Relaxed point defects in TiBa2O4 (I4/mmm)

Each is one defect in a periodic cell, named by the atoms that it adds and removes. Nearby atoms may have rearranged, and its site needn't be the most stable one. Unless it was free, the lattice is the bulk crystal's, which may come from another functional.

O in place of one Ti atom (Ba18O37Ti8, charge -4), loosely relaxed in r2SCAN:
63
Lattice="-6.0086 -6.0086 -6.6738 -6.0086 6.0086 -6.6738 6.0086 -6.0086 -6.6738" pbc="T T T"
O -6.004 -5.979 -18.707
Ba -2.027 -6.007 -15.319
O -4.004 -4.01 -15.323
Ba -6.008 -2.016 -15.321
Ba -10.123 -1.884 -15.298
Ba -1.89 -1.882 -15.299
Ba -6.01 -5.998 -14.969
Ti -3.961 -8.033 -13.355
O -2.001 -8.007 -13.371
O -2.014 -4.031 -13.38
Ti -8.057 -3.916 -13.354
Ti -3.95 -3.918 -13.356
O -8.006 -2.028 -13.375
O -4.011 -2.029 -13.377
O -6.006 -0.027 -13.369
O -3.948 -6.051 -13.32
O -6.012 -3.955 -13.316
Ba -1.868 -10.145 -11.512
Ba -6.009 -6.005 -11.539
Ba -10.145 -1.869 -11.52
Ba -1.868 -1.869 -11.521
O 0.003 -8.011 -11.358
Ba -1.986 -6.007 -11.434
O -3.961 -3.97 -11.385
O 0.002 -4.017 -11.365
Ba -6.007 -1.98 -11.431
O -8.001 -0.007 -11.362
O -4.014 -0.011 -11.362
O -0.004 -0.068 -10.589
O -1.908 -6.01 -8.75
O 1.912 -6.012 -8.749
Ba 0.001 -3.968 -8.653
O -2.015 -2.026 -8.65
O 2.03 -2.031 -8.651
O -6.006 -1.913 -8.749
O -6.006 1.917 -8.745
Ba -4.114 -4.118 -8.621
Ba 4.113 -4.12 -8.62
Ba -3.981 0.002 -8.646
O -2.007 2 -8.648
O -3.785 -6.023 -6.797
O 3.79 -6.025 -6.795
O -6.003 -3.793 -6.802
O -6.008 3.789 -6.788
Ti -1.996 -5.966 -6.722
Ti 2.001 -5.968 -6.723
O -1.985 -4.013 -6.702
O 1.993 -4.016 -6.702
Ti -6.022 -2.004 -6.729
O -3.992 -1.999 -6.698
Ti -2.066 -2.024 -6.682
O -6.003 -0.003 -6.691
Ti -6.002 2.001 -6.73
O -3.993 1.979 -6.705
O 0.018 -2.061 -6.65
O -2.058 -0.041 -6.646
Ba -4.141 -4.134 -4.84
Ba 0.002 -4.013 -4.757
Ba -4.02 0.002 -4.76
O -2.045 -2.071 -4.706
O 2.062 -2.074 -4.704
O -2.046 2.037 -4.71
O 0 -0.008 -2.471

O in place of one Ti atom (Ba18O37Ti8, charge -1, atomic moments summing to 0.9 μB), loosely relaxed in r2SCAN:
63
Lattice="-6.0086 -6.0086 -6.6738 -6.0086 6.0086 -6.6738 6.0086 -6.0086 -6.6738" pbc="T T T"
Ba -2.055 -9.85 -15.325
Ba -2.013 -6.021 -15.285
O -8.032 -3.969 -15.302
O -4.011 -4.014 -15.296
Ba -2.07 -2.18 -15.323
Ba -6.032 -2.064 -15.296
O -3.951 -1.97 -13.352
Ti -8.078 -0.025 -13.36
Ti -3.97 -8.036 -13.29
O -2.05 -7.947 -13.321
O -4.03 -6.003 -13.278
O -2.036 -4.072 -13.325
Ti -0.005 -4.053 -13.339
O -5.997 -3.98 -13.301
Ti -3.993 -4.043 -13.29
O -7.995 -2.011 -13.336
O -5.944 -0.007 -13.343
O -3.816 0.006 -11.464
Ba -1.869 -10.104 -11.438
Ba -1.975 -6.022 -11.373
Ba -6.011 -2.011 -11.395
Ba -1.892 -1.941 -11.438
O -7.981 -0.004 -11.369
O 0.011 -7.979 -11.332
O -7.998 -3.985 -11.338
O -4.022 -4.002 -11.319
O 0.01 -4.044 -11.333
O -0.045 -0.01 -10.962
O -1.904 -6.013 -8.673
O -6.004 -1.922 -8.711
O -6.003 1.924 -8.71
O 2.061 -6.002 -8.647
Ba -4.028 -3.989 -8.557
Ba -0.019 -3.973 -8.623
O -2.031 -2.047 -8.63
O 1.986 -2.001 -8.617
Ba -3.978 -0.009 -8.615
Ba -4.03 3.963 -8.557
Ba -0.008 -0.012 -8.489
O 4.314 -5.996 -6.967
O -3.858 -6.017 -6.762
Ti 1.864 -6.03 -6.727
O -1.989 -4.003 -6.661
O 2.057 -4.025 -6.675
O -6.046 -3.788 -6.728
Ti -5.974 -1.99 -6.662
O -3.99 -1.971 -6.66
O -6.009 0.007 -6.682
O -3.982 1.968 -6.657
O -6.032 3.787 -6.709
Ti -2.012 -2.059 -6.637
O -0.01 -2.036 -6.627
O -2.007 0.006 -6.628
Ti -2.036 2.011 -6.635
Ba -4.167 -4.159 -4.803
Ba -0.03 -0.019 -4.78
Ba -4.169 4.129 -4.8
Ba -0.001 -4.026 -4.717
O -2.006 -2.033 -4.666
Ba -4.006 -0.011 -4.712
O 1.975 -2.011 -4.647
O -0.262 -0.01 -2.092
O -0.392 -0.08 -0.682

O in place of one Ti atom (Ba18O37Ti8, charge -3, atomic moments summing to 0.9 μB), loosely relaxed in r2SCAN:
63
Lattice="-6.0086 -6.0086 -6.6738 -6.0086 6.0086 -6.6738 6.0086 -6.0086 -6.6738" pbc="T T T"
O -6.004 -5.989 -18.839
O -4.016 -4.017 -15.358
Ba -2.01 -6.008 -15.327
Ba -6.007 -1.998 -15.311
Ba -1.866 -1.873 -15.262
Ti -3.98 -8.023 -13.379
O -2.019 -7.99 -13.384
O -3.977 -6.034 -13.362
O -6.009 -3.981 -13.356
O -2.027 -4.043 -13.384
Ti -8.04 -3.946 -13.383
Ti -3.968 -3.946 -13.383
O -8.004 -2.03 -13.379
O -4.011 -2.03 -13.379
O -9.838 -0.007 -13.331
O -2.175 -0.008 -13.329
Ba -6.008 -6.006 -11.563
Ba -1.947 -10.029 -11.491
Ba -1.952 -1.988 -11.489
Ba -1.994 -6.006 -11.436
O -3.968 -3.973 -11.394
Ba -6.008 -1.988 -11.432
O 0.002 -7.979 -11.338
O 0.002 -4.047 -11.338
O -7.968 -0.005 -11.341
O -4.047 -0.007 -11.34
O 0 -0.037 -10.793
O -1.974 -6.019 -8.697
O 1.979 -6.02 -8.697
O -1.995 -2.022 -8.684
O 2.007 -2.022 -8.684
O -6.006 -1.935 -8.736
Ba -3.998 -0.001 -8.652
O -6.006 1.933 -8.728
O -1.99 1.991 -8.684
Ba -4.132 -4.135 -8.592
Ba 4.133 -4.136 -8.593
Ba 0.001 -4.004 -8.639
Ba -4.137 4.136 -8.588
Ba 0.001 0.001 -8.398
O -6.003 -3.784 -6.752
Ti -2.006 -5.978 -6.686
O 0.002 -6.019 -6.686
Ti 2.011 -5.979 -6.686
O -1.99 -4.002 -6.701
O 1.995 -4.004 -6.701
Ti -6.023 -1.993 -6.73
O -3.979 -1.982 -6.711
Ti -2.048 -2.014 -6.707
O 0.011 -2.043 -6.682
O -6.004 -0.004 -6.689
O -2.028 -0.026 -6.688
Ti -6.003 1.988 -6.726
O -3.979 1.967 -6.71
O -6.007 3.779 -6.728
Ba -4.062 -4.02 -4.819
Ba 0.001 -4.003 -4.754
Ba -4.013 0.001 -4.763
Ba -4.052 4.022 -4.814
O -2.042 -2.056 -4.716
O 2.053 -2.056 -4.714
O -2.039 2.034 -4.72
O 0.001 -0.006 -2.477

O in place of one Ti atom (Ba18O37Ti8, charge +1, atomic moments summing to 0.8 μB), loosely relaxed in r2SCAN:
63
Lattice="-6.0086 -6.0086 -6.6738 -6.0086 6.0086 -6.6738 6.0086 -6.0086 -6.6738" pbc="T T T"
Ba -2.137 -2.14 -15.371
Ba -1.993 -9.98 -15.293
Ba -2.038 -6.044 -15.311
O -4.047 -4.046 -15.323
Ba -6.038 -2.052 -15.307
Ba -9.973 -2.009 -15.29
O -0.357 -0.365 -13.721
O -2.009 -3.99 -13.359
O -4.014 -1.996 -13.36
O -0.101 -1.684 -13.401
O -1.693 -0.101 -13.407
Ti -4.155 -0.04 -13.376
O -0.024 -9.859 -13.339
O -2.026 -7.951 -13.348
O -4.023 -5.999 -13.324
Ti -4.021 -4.056 -13.331
O -6.016 -4.016 -13.324
O -7.964 -2.015 -13.346
O -9.857 -0.022 -13.345
Ti -8.065 -0.031 -13.345
O -3.838 0.009 -11.451
Ba -1.961 -10.016 -11.428
O 0.007 -7.931 -11.355
Ba -2.025 -6.029 -11.387
O -0.006 -3.854 -11.446
Ba -2.067 -2.071 -11.374
Ba -10.012 -1.976 -11.432
Ba -6.024 -2.039 -11.39
O -7.927 0.011 -11.355
O -4.026 -4.023 -11.35
O -0.03 -0.038 -10.963
O -1.928 -6 -8.666
O -6.002 -1.94 -8.668
O 2.109 -6.002 -8.624
Ba -4.062 -4.076 -8.553
Ba -0.014 -3.975 -8.633
O -2.019 -2.016 -8.647
O 2.003 -2.002 -8.646
Ba -3.963 -0.024 -8.632
O -2.005 2.004 -8.647
O -6.016 2.101 -8.627
Ba -0.015 -0.028 -8.49
O 0.061 -5.996 -6.677
O -1.983 -3.99 -6.68
O 2.06 -4.022 -6.689
Ti -5.997 -2.067 -6.672
Ti -2.027 -2.065 -6.669
O -3.996 -1.969 -6.68
O 0.001 -2.006 -6.653
Ti 2.037 -2.044 -6.664
O -2.029 0.025 -6.654
O -6.001 0.056 -6.683
Ti -6.021 1.84 -6.703
Ti -2.008 1.997 -6.661
O -4.043 2.081 -6.687
Ba -4.059 -4.073 -4.792
Ba -0.021 -0.034 -4.773
Ba 0 -3.99 -4.723
O -2.028 -2.024 -4.695
O 2.014 -2.015 -4.686
Ba -3.981 -0.01 -4.723
O -2.02 2.018 -4.681
O -0.158 -0.163 -2.134

Ba in place of one O atom (Ba19O35Ti9, charge +4), relaxed in r2SCAN:
63
Lattice="-6.0086 -6.0086 -6.6738 -6.0086 6.0086 -6.6738 6.0086 -6.0086 -6.6738" pbc="T T T"
Ba -2.036 -9.948 -15.29
Ba -1.994 -6.008 -15.323
O -4.051 -4.024 -15.349
Ba -2.036 -2.069 -15.29
Ba -9.958 -2.031 -15.251
Ba -5.983 -1.981 -15.273
Ba -5.996 -6.009 -14.966
O -2.006 -7.95 -13.384
O -3.999 -6.008 -13.397
O -2.006 -4.067 -13.385
Ti -4.064 -4.032 -13.436
O -7.991 -2.008 -13.371
Ti -0.004 -7.97 -13.348
O -6.012 -3.984 -13.349
Ti -0.005 -4.047 -13.348
O -3.984 -2.031 -13.311
O -10.085 0 -13.29
Ti -7.921 -0.001 -13.332
Ti -3.896 -0.001 -13.341
O -0.041 -10.17 -13.195
O -0.04 -1.849 -13.199
O -5.948 0 -13.241
O -0.003 -8.029 -11.393
O -4.121 -7.863 -11.374
Ba -2.024 -6.009 -11.429
O -4.121 -4.155 -11.375
O -8.036 -3.963 -11.402
O -0.002 -3.989 -11.393
Ba -9.918 -2.077 -11.433
Ba -6.022 -2.039 -11.402
O -8.033 -0.001 -11.388
Ba -2.315 -9.399 -11.297
Ba -2.313 -2.618 -11.299
O -3.517 0 -11.336
Ba -0.985 0.001 -11.166
O -5.889 -6.009 -8.867
O 1.958 -1.984 -8.675
O -1.936 -1.919 -8.714
O -1.936 1.92 -8.715
O -1.988 -6.009 -8.612
O 2.049 -6.008 -8.575
Ba -3.949 -3.976 -8.579
Ba 0.026 -4.027 -8.601
O -5.993 -2.093 -8.603
Ba -3.987 0 -8.613
O -5.992 2.094 -8.603
Ti -5.916 -6.01 -7.112
O 4.101 -6.01 -6.802
Ti 1.945 -1.978 -6.762
O -1.983 -4.001 -6.698
O -3.998 -2.027 -6.691
Ti -2.032 -2.009 -6.672
O -0.003 -2.026 -6.675
O -5.983 0 -6.684
O -3.997 2.026 -6.692
Ti -2.032 2.008 -6.672
O 2.025 -3.977 -6.637
O -2.036 0 -6.643
Ba -3.908 -3.932 -4.758
Ba -0.036 -0.002 -4.759
Ba -0.013 -3.971 -4.729
O -2.027 -2.047 -4.728
Ba -4.003 -0.001 -4.717

Ti in place of one O atom (Ba18O35Ti10, charge +2), loosely relaxed in r2SCAN:
63
Lattice="-6.0086 -6.0086 -6.6738 -6.0086 6.0086 -6.6738 6.0086 -6.0086 -6.6738" pbc="T T T"
Ba -2.022 -9.841 -15.382
Ba -2.002 -5.999 -15.299
O -4.017 -4.014 -15.323
O -8.04 -3.936 -15.315
Ba -10.007 -1.996 -15.263
Ba -6.023 -1.987 -15.274
Ba -1.986 -2.018 -15.308
O -1.988 -7.964 -13.377
O -4.033 -6.016 -13.393
O -6.023 -3.959 -13.375
Ti -4.022 -4.036 -13.406
O -2.034 -4.086 -13.297
Ti -0.008 -4.072 -13.326
Ti -8.012 -3.991 -13.339
O -3.913 -2.02 -13.324
O -7.997 -1.945 -13.325
O -9.989 0.04 -13.268
Ti -7.996 -0.01 -13.277
O -5.914 0.018 -13.204
O -0.273 -1.869 -13.099
Ti -1.528 -0.753 -12.222
Ba -2.015 -9.795 -11.386
O -3.997 -7.999 -11.366
O 0.018 -7.955 -11.375
Ba -2.019 -6.138 -11.411
O -8.023 -3.922 -11.384
Ba -5.977 -2.029 -11.412
O -3.272 -0.215 -11.393
O -4.167 -4.158 -11.337
O 0.022 -4.061 -11.34
O -7.985 0.029 -11.331
Ba -2.225 -2.848 -10.918
O -5.946 -6.043 -8.786
O -5.953 -1.964 -8.659
O -1.961 -5.96 -8.602
O 1.966 -6.034 -8.627
O 1.974 -2.022 -8.648
Ba -3.937 0.026 -8.648
Ba -0.059 -0.01 -8.574
O -6.029 2.113 -8.595
Ba -3.986 -4.011 -8.52
Ba 0.035 -4.021 -8.536
O -2.004 -1.995 -8.545
O 4.057 -5.705 -6.992
Ti -5.868 -5.753 -6.921
Ti 2 -5.988 -6.759
O -5.918 -3.894 -6.672
Ti 1.968 -1.976 -6.688
Ti -5.973 -1.943 -6.692
O -5.977 0.052 -6.694
O -2.032 0.067 -6.662
O -4.05 2.105 -6.654
O -1.984 -3.978 -6.61
O 1.982 -4.017 -6.615
Ti -2.016 -2.016 -6.62
O -0.001 -1.988 -6.641
O -3.984 -1.939 -6.643
Ba -3.973 -3.934 -4.686
Ba -0.007 -3.942 -4.693
Ba -3.984 0.028 -4.703
Ba -0.024 0.002 -4.748
Ba -4.032 4.021 -4.739
O -2.013 -2.022 -4.648

Ti in place of one O atom (Ba18O35Ti10, charge +4, atomic moments summing to 1.5 μB), loosely relaxed in r2SCAN:
63
Lattice="-6.0086 -6.0086 -6.6738 -6.0086 6.0086 -6.6738 6.0086 -6.0086 -6.6738" pbc="T T T"
Ba -2.006 -9.825 -15.402
O -4.032 -7.969 -15.333
Ba -1.985 -6.034 -15.327
O -3.945 -3.951 -15.283
O -7.96 -3.947 -15.326
Ba -1.975 -2.09 -15.347
Ba -9.928 -2.033 -15.31
Ba -5.994 -2.027 -15.293
Ti -4.035 -7.97 -13.371
O -1.977 -7.992 -13.38
O -3.997 -5.981 -13.366
O -5.938 -3.923 -13.356
O -7.992 -1.93 -13.361
Ti -3.973 -4.089 -13.344
O -1.934 -4.086 -13.275
Ti -7.999 -4.008 -13.338
O -10.113 -0.029 -13.25
Ti -7.991 -0.034 -13.312
O -6.003 0.023 -13.316
O -3.722 -1.893 -13.247
O -0.494 -1.599 -12.864
Ti -2.363 -0.893 -12.326
Ba -2.023 -9.809 -11.37
O -3.975 -8.004 -11.385
O 0.016 -8 -11.385
Ba -1.992 -6.196 -11.403
Ba -6.005 -5.98 -11.399
O -4.044 -4.053 -11.359
O 0.178 -4.123 -11.378
O -7.976 -3.897 -11.399
Ba -5.925 -1.989 -11.42
O -8.012 0.03 -11.373
O -3.691 -0.009 -11.342
Ba -1.859 -2.961 -10.836
O 1.974 -5.985 -8.723
O -2.031 -5.912 -8.621
O -5.948 -2.04 -8.635
Ba -3.9 -0.021 -8.627
Ba -0.047 0.019 -8.565
O -5.986 2.147 -8.572
Ba -3.996 -3.992 -8.537
Ba 0.021 -3.979 -8.521
O -1.966 -1.969 -8.539
Ti -5.951 -5.916 -6.91
Ti 1.875 -5.81 -6.911
O 4.018 -5.58 -6.838
O 1.916 -3.929 -6.691
Ti -5.963 -2.04 -6.683
O -5.95 -0.017 -6.733
Ti -5.983 1.804 -6.684
O -3.997 2.104 -6.695
O -5.933 -4.014 -6.599
O -1.992 -3.972 -6.62
O -3.975 -1.984 -6.641
Ti -1.991 -2.04 -6.611
O 0.015 -1.939 -6.636
O -1.975 0.079 -6.647
Ba 0.012 -3.966 -4.679
Ba -3.93 -3.946 -4.694
Ba -3.949 -0.012 -4.727
Ba -3.986 3.967 -4.747
O -1.975 -2.021 -4.649
O 0.041 -0.057 -2.025

Ti in place of one O atom (Ba18O35Ti10, charge +6), loosely relaxed in r2SCAN:
63
Lattice="-6.0086 -6.0086 -6.6738 -6.0086 6.0086 -6.6738 6.0086 -6.0086 -6.6738" pbc="T T T"
Ba -2.044 -9.876 -15.355
Ba -2.046 -2.149 -15.362
Ba -2.05 -6.009 -15.326
O -4.017 -4.009 -15.325
Ba -9.877 -2.069 -15.289
Ba -6.029 -2.064 -15.293
O -1.962 -7.996 -13.353
O -4.019 -6.01 -13.422
Ti -4.075 -4.051 -13.395
O -6.006 -4.008 -13.366
O -1.959 -4.02 -13.354
Ti 0 -7.871 -13.336
Ti 0 -4.155 -13.337
O -7.968 -1.996 -13.321
O -3.989 -1.944 -13.304
O -9.914 0.001 -13.32
Ti -7.876 -0.001 -13.31
O -5.952 0 -13.171
O -0.296 -10.639 -12.648
O -0.296 -1.336 -12.606
Ti -1.592 0.021 -12.278
O 0.028 -8.027 -11.425
O -4.079 -7.905 -11.397
Ba -2.06 -6.008 -11.402
O -4.08 -4.116 -11.399
O -8.015 -3.977 -11.368
O 0.029 -3.988 -11.428
Ba -9.917 -2.062 -11.36
Ba -6.014 -2.087 -11.383
O -8.006 -0.003 -11.357
O -3.032 0.003 -11.238
Ba -2.165 -9.404 -11.14
Ba -2.167 -2.601 -11.146
O -5.814 -6.015 -8.808
O 1.753 -6.01 -8.733
O 1.992 -2.002 -8.651
O -1.931 -6.01 -8.596
Ba -3.871 -3.938 -8.62
Ba -0.021 -3.946 -8.619
O -2.014 -1.99 -8.608
Ba -3.903 -0.003 -8.607
Ba -0.078 -0.002 -8.569
O -2.014 1.987 -8.607
O -5.963 -2.246 -8.539
O -5.96 2.249 -8.536
O 3.877 -6.016 -7.241
Ti -5.597 -6.004 -7.07
Ti 1.859 -6.012 -6.952
O -5.968 -0.003 -6.762
O -4.031 -2.1 -6.655
O 0.004 -2.005 -6.692
Ti 1.937 -1.962 -6.722
O -2.047 -0.002 -6.66
O -4.03 2.095 -6.653
O 2.027 -4.069 -6.626
O -1.96 -4.016 -6.649
Ti -2.022 -2.013 -6.637
Ti -2.022 2.009 -6.635
Ba -0.029 -0.003 -4.77
Ba -3.906 -3.947 -4.685
Ba -0.008 -3.925 -4.71
O -2.008 -2.036 -4.696
Ba -3.974 -0.003 -4.717

Ti in place of one O atom (Ba18O35Ti10, charge +3, atomic moments summing to 0.7 μB), loosely relaxed in r2SCAN:
63
Lattice="-6.0086 -6.0086 -6.6738 -6.0086 6.0086 -6.6738 6.0086 -6.0086 -6.6738" pbc="T T T"
Ba -2.023 -9.856 -15.368
Ba -2.005 -5.999 -15.312
O -4.015 -4.013 -15.325
O -8.032 -3.939 -15.316
Ba -9.98 -2.007 -15.279
Ba -6.028 -1.996 -15.282
Ba -1.99 -2.02 -15.285
O -1.97 -7.975 -13.385
O -4.03 -6.027 -13.398
O -6.02 -3.964 -13.379
Ti -4.033 -4.019 -13.415
O -2.024 -4.084 -13.304
Ti -0.008 -4.093 -13.317
Ti -8.017 -3.994 -13.338
O -3.929 -2.013 -13.322
O -7.999 -1.939 -13.332
O -10.013 0.021 -13.266
Ti -7.976 -0.01 -13.287
O -5.927 0.003 -13.208
O -0.288 -1.789 -12.999
Ti -1.562 -0.68 -12.13
Ba -2.022 -9.763 -11.382
O -3.989 -8.003 -11.376
O 0.02 -7.97 -11.394
Ba -2.019 -6.148 -11.414
O -4.157 -4.159 -11.357
O -8.021 -3.923 -11.387
Ba -5.984 -2.031 -11.407
O -3.289 -0.209 -11.357
O 0.033 -4.071 -11.345
O -8.001 0.029 -11.349
Ba -2.194 -2.877 -10.949
O -5.94 -6.041 -8.768
O -5.944 -1.97 -8.656
O 1.954 -6.019 -8.628
O -1.975 -5.943 -8.596
O -1.994 -1.996 -8.559
O 1.978 -2.026 -8.646
Ba -3.927 0.025 -8.648
Ba -0.065 0 -8.574
O -6.021 2.147 -8.569
Ba -3.97 -3.975 -8.533
Ba 0.028 -4.009 -8.542
O 4.045 -5.766 -6.98
Ti -5.835 -5.771 -6.938
Ti 1.974 -5.981 -6.783
O -5.922 -3.931 -6.695
Ti 1.953 -1.953 -6.695
Ti -5.98 -1.938 -6.704
O -5.972 0.04 -6.703
O -2.027 0.056 -6.661
O -4.045 2.106 -6.656
O -1.988 -3.981 -6.615
O 1.983 -4.037 -6.616
O -3.984 -1.954 -6.65
Ti -2.019 -2.009 -6.626
O 0.005 -1.992 -6.643
Ba -3.968 -3.926 -4.691
Ba -0.01 -3.94 -4.692
O -2.01 -2.018 -4.657
Ba -3.987 0.026 -4.706
Ba -0.023 0.01 -4.744
Ba -4.015 3.997 -4.724

Ti in place of one O atom (Ba18O35Ti10, charge +5, atomic moments summing to 0.9 μB), loosely relaxed in r2SCAN:
63
Lattice="-6.0086 -6.0086 -6.6738 -6.0086 6.0086 -6.6738 6.0086 -6.0086 -6.6738" pbc="T T T"
Ba -2.002 -2.055 -15.534
Ba -2.001 -9.874 -15.399
O -3.999 -7.996 -15.303
Ba -2.005 -6.039 -15.348
O -7.966 -3.989 -15.349
O -3.884 -4.027 -15.317
Ba -9.918 -2.027 -15.342
Ba -6.044 -2.033 -15.345
O -4.006 -1.913 -13.5
O -1.969 -8.028 -13.374
O -0.089 -5.974 -13.394
O -5.923 -3.969 -13.405
Ti -4.04 -4.025 -13.384
O -7.977 -1.923 -13.39
O 0.002 -10.068 -13.259
Ti -3.998 -7.968 -13.343
Ti -0.014 -8.015 -13.35
O -3.884 -5.955 -13.346
O -10.093 -0.03 -13.26
Ti -7.968 -0.03 -13.325
O -1.848 -3.416 -13.191
Ti -2.395 -1.306 -12.583
O -0.441 -1.06 -12.083
O -3.92 -8.041 -11.378
O -0.01 -8.039 -11.406
Ba -1.998 -6.198 -11.377
Ba -5.987 -5.961 -11.417
O 0.204 -4.075 -11.404
O -4.022 -4.005 -11.407
O -7.948 -3.905 -11.422
Ba -9.952 -2.022 -11.39
Ba -5.949 -2.004 -11.434
O -8.001 0.059 -11.385
O -3.334 -0.506 -11.258
Ba -1.856 -3.019 -10.613
O 1.905 -5.931 -8.809
O -2.007 -5.867 -8.625
O -5.967 -2.051 -8.623
Ba -3.939 -0.027 -8.619
Ba -0.021 0.006 -8.583
O -6.017 2.173 -8.559
Ba -4.066 -4.016 -8.502
Ba 0.091 -3.956 -8.452
O -1.953 -1.834 -8.507
Ti 1.898 -5.892 -7.007
O 3.967 -5.853 -6.997
Ti -5.942 -5.9 -6.826
O -2.01 -3.931 -6.651
O -4.013 -1.965 -6.65
Ti -5.994 1.864 -6.661
Ti -2.024 1.993 -6.686
O -4.019 2.12 -6.712
O 0.02 -5.945 -6.604
O 1.987 -3.996 -6.63
Ti -2.014 -2.018 -6.631
O 0.054 -1.919 -6.62
O -2 0.1 -6.634
Ba 3.966 -3.998 -4.754
Ba -3.983 0.014 -4.765
Ba -3.934 -3.948 -4.726
Ba -0.013 -3.932 -4.711
O -1.975 -1.986 -4.697
O 0.063 -0.192 -1.955

Ti in place of one Ba atom (Ba17O36Ti10, charge +2), loosely relaxed in r2SCAN:
63
Lattice="-6.0086 -6.0086 -6.6738 -6.0086 6.0086 -6.6738 6.0086 -6.0086 -6.6738" pbc="T T T"
O -3.952 -8.035 -15.315
Ba -2.055 -6.005 -15.327
O -3.943 -3.962 -15.306
Ba -5.971 -2.066 -15.323
Ba -2.013 -1.994 -15.271
Ti -4.039 -7.975 -13.403
Ti -0.078 -8.009 -13.364
O -3.942 -6.001 -13.357
O -6.021 -4.209 -13.404
Ti -4.058 -4.074 -13.402
Ti -0.08 -3.995 -13.369
O -7.961 -2.06 -13.428
O -4.061 -1.993 -13.372
O -1.979 -8.008 -13.348
O -1.964 -4.002 -13.349
Ti -8.05 -3.916 -13.158
O 0 -0.002 -11.46
O 0.058 -8.023 -11.403
Ba -2.006 -6.002 -11.417
O -4.007 -3.987 -11.385
O 0.069 -3.992 -11.406
Ba -5.951 -1.974 -11.407
Ba -2.008 -1.949 -11.449
O -8.007 -0.002 -11.438
O -4.037 0.009 -11.395
Ba -5.91 -6.006 -11.333
O -8.01 -3.967 -11.344
O -1.646 -1.43 -8.789
O -1.618 1.426 -8.753
O -5.97 -6.003 -8.683
O -2.002 -6.006 -8.663
O 1.955 -5.997 -8.684
O -5.98 -2.002 -8.659
O -5.974 1.999 -8.662
Ba -4.045 -4.021 -8.613
Ba 3.995 -4.011 -8.599
Ba 0.026 -3.942 -8.648
Ba -4.103 -0.002 -8.64
Ba -4.051 4.033 -8.615
Ti -0.779 -0.032 -8.033
O -0.033 -1.75 -6.769
O -3.884 1.985 -6.763
Ti -5.996 -5.999 -6.685
O -3.986 -6.002 -6.703
Ti -1.97 -6.011 -6.718
O -0.027 -6.004 -6.71
Ti 1.983 -6.023 -6.719
O 3.976 -5.999 -6.714
O -6.007 -3.997 -6.699
O 1.936 -3.978 -6.701
O -1.95 -3.944 -6.746
O -3.891 -1.984 -6.748
O -6.01 -0.003 -6.684
O -6.005 4.001 -6.702
O -1.961 -0.005 -6.592
Ti -2.049 -2.097 -6.458
Ba 4.004 -4.066 -4.766
Ba -4.11 -4.099 -4.667
Ba 0.056 -4.04 -4.731
O -1.999 -2.046 -4.654
O 1.987 -2.01 -4.717
Ba -4.097 0.004 -4.726
Ba -4.104 4.097 -4.678
